Relaxed structures from a DFT study of Ir(acac)3 adsorbed on Ir(111)

They can include metastable forms and reference structures, such as a clean host or a free molecule. Learned potentials proposed many of the starting structures, and made any amorphous part.

A slab (C15H21Ir151O6), relaxed in rev-vdW-DF2 with the first 100 atoms held:
193
Lattice="13.643 0 0 -6.8215 11.8152 0 0 0 32.5" pbc="T T F"
Ir 1.364 0.788 6
Ir 4.093 0.788 6
Ir 6.821 0.788 6
Ir 9.55 0.788 6
Ir 12.279 0.788 6
Ir 0 3.151 6
Ir 2.729 3.151 6
Ir 5.457 3.151 6
Ir 8.186 3.151 6
Ir 10.914 3.151 6
Ir -1.364 5.514 6
Ir 1.364 5.514 6
Ir 4.093 5.514 6
Ir 6.822 5.514 6
Ir 9.55 5.514 6
Ir -2.729 7.877 6
Ir 0 7.877 6
Ir 2.729 7.877 6
Ir 5.457 7.877 6
Ir 8.186 7.877 6
Ir -4.093 10.24 6
Ir -1.364 10.24 6
Ir 1.364 10.24 6
Ir 4.093 10.24 6
Ir 6.822 10.24 6
Ir 0 0 8.228
Ir 2.729 0 8.228
Ir 5.457 0 8.228
Ir 8.186 0 8.228
Ir 10.914 0 8.228
Ir -1.364 2.363 8.228
Ir 1.364 2.363 8.228
Ir 4.093 2.363 8.228
Ir 6.822 2.363 8.228
Ir 9.55 2.363 8.228
Ir -2.729 4.726 8.228
Ir 0 4.726 8.228
Ir 2.729 4.726 8.228
Ir 5.457 4.726 8.228
Ir 8.186 4.726 8.228
Ir -4.093 7.089 8.228
Ir -1.364 7.089 8.228
Ir 1.364 7.089 8.228
Ir 4.093 7.089 8.228
Ir 6.821 7.089 8.228
Ir -5.457 9.452 8.228
Ir -2.729 9.452 8.228
Ir 0 9.452 8.228
Ir 2.729 9.452 8.228
Ir 5.457 9.452 8.228
Ir 0 1.575 10.456
Ir 2.729 1.575 10.456
Ir 5.457 1.575 10.456
Ir 8.186 1.575 10.456
Ir 10.914 1.575 10.456
Ir -1.364 3.938 10.456
Ir 1.364 3.938 10.456
Ir 4.093 3.938 10.456
Ir 6.822 3.938 10.456
Ir 9.55 3.938 10.456
Ir -2.729 6.301 10.456
Ir 0 6.301 10.456
Ir 2.729 6.301 10.456
Ir 5.457 6.301 10.456
Ir 8.186 6.301 10.456
Ir -4.093 8.665 10.456
Ir -1.364 8.665 10.456
Ir 1.364 8.665 10.456
Ir 4.093 8.665 10.456
Ir 6.821 8.665 10.456
Ir -5.457 11.027 10.456
Ir -2.729 11.027 10.456
Ir 0 11.027 10.456
Ir 2.729 11.027 10.456
Ir 5.457 11.027 10.456
Ir 1.364 0.788 12.684
Ir 4.093 0.788 12.684
Ir 6.821 0.788 12.684
Ir 9.55 0.788 12.684
Ir 12.279 0.788 12.684
Ir 0 3.151 12.684
Ir 2.729 3.151 12.684
Ir 5.457 3.151 12.684
Ir 8.186 3.151 12.684
Ir 10.914 3.151 12.684
Ir -1.364 5.514 12.684
Ir 1.364 5.514 12.684
Ir 4.093 5.514 12.684
Ir 6.822 5.514 12.684
Ir 9.55 5.514 12.684
Ir -2.729 7.877 12.684
Ir 0 7.877 12.684
Ir 2.729 7.877 12.684
Ir 5.457 7.877 12.684
Ir 8.186 7.877 12.684
Ir -4.093 10.24 12.684
Ir -1.364 10.24 12.684
Ir 1.364 10.24 12.684
Ir 4.093 10.24 12.684
Ir 6.822 10.24 12.684
Ir 0.012 -0.001 14.919
Ir 5.454 0 14.902
Ir 8.193 0.001 14.898
Ir 10.929 -0.001 14.904
Ir -1.339 2.352 14.932
Ir 4.082 2.358 14.91
Ir 6.82 2.362 14.895
Ir 9.557 2.36 14.895
Ir -2.725 4.719 14.896
Ir 0.006 4.722 14.905
Ir 2.736 4.715 14.912
Ir 5.442 4.714 14.909
Ir 8.181 4.72 14.892
Ir -1.366 7.088 14.891
Ir 1.369 7.087 14.892
Ir 4.097 7.088 14.902
Ir 6.819 7.088 14.903
Ir 9.549 7.082 14.891
Ir -5.458 9.458 14.898
Ir -2.731 9.456 14.886
Ir 0.005 9.454 14.893
Ir 2.739 9.456 14.896
Ir 5.465 9.47 14.905
Ir 2.716 0.011 14.963
Ir 1.367 2.368 14.982
Ir 5.494 1.557 17.078
Ir 8.185 1.576 17.082
Ir 10.883 1.587 17.075
Ir 6.819 3.931 17.077
Ir 9.537 3.938 17.085
Ir -1.388 3.954 17.08
Ir -2.733 6.293 17.082
Ir -0.025 6.332 17.058
Ir 5.45 6.284 17.083
Ir 8.186 6.281 17.078
Ir 2.754 6.36 17.062
Ir -4.066 8.624 17.059
Ir 6.811 8.6 17.059
Ir -1.358 8.668 17.08
Ir 1.366 8.678 17.081
Ir 4.095 8.681 17.086
Ir -2.696 11.015 17.078
Ir 0.011 11.019 17.087
Ir 2.736 11.024 17.08
Ir -0.019 1.595 17.16
Ir 2.733 1.551 17.154
Ir 4.074 3.886 17.192
Ir 1.334 4.034 17.179
Ir -5.419 10.93 17.173
Ir 5.473 11.084 17.189
O -0.108 1.021 19.195
O 2.844 2.1 19.19
C 3.287 3.473 19.166
C 2.123 4.43 19.185
H 2.517 5.47 19.217
H 6.995 9.457 19.195
C 7.401 10.494 19.168
C 6.252 11.469 19.164
H 0.433 6.446 19.641
H -4.582 8.442 19.61
H 4.84 4.736 19.97
H 4.68 10.226 19.96
C -5.061 10.523 20.016
H 11.192 0.162 20.1
H 5.175 2.989 20.105
C 0.958 4.378 20.052
C 4.39 3.754 20.177
C 5.144 11.2 20.173
C -4.346 9.24 20.33
H -0.864 5.461 20.4
C 0.218 5.646 20.367
H -3.261 9.404 20.36
Ir 1.379 1.543 20.555
O -4.6 11.543 20.614
O 0.528 3.351 20.663
H 3.983 3.75 21.2
H 5.548 11.195 21.196
H -4.674 8.91 21.332
H 0.542 5.987 21.367
O 0.016 1.03 21.937
O 2.78 2.004 21.914
C 0.237 1.081 23.203
C 2.62 1.845 23.18
H 4.676 1.508 23.659
H 11.838 1.349 23.779
C 1.444 1.434 23.82
H 4.168 3.196 23.794
H 5.564 11.482 23.804
C 12.687 0.7 24.037
C 3.852 2.16 23.985
H 1.47 1.387 24.908
H 12.894 0.78 25.11
H 3.686 2.024 25.059
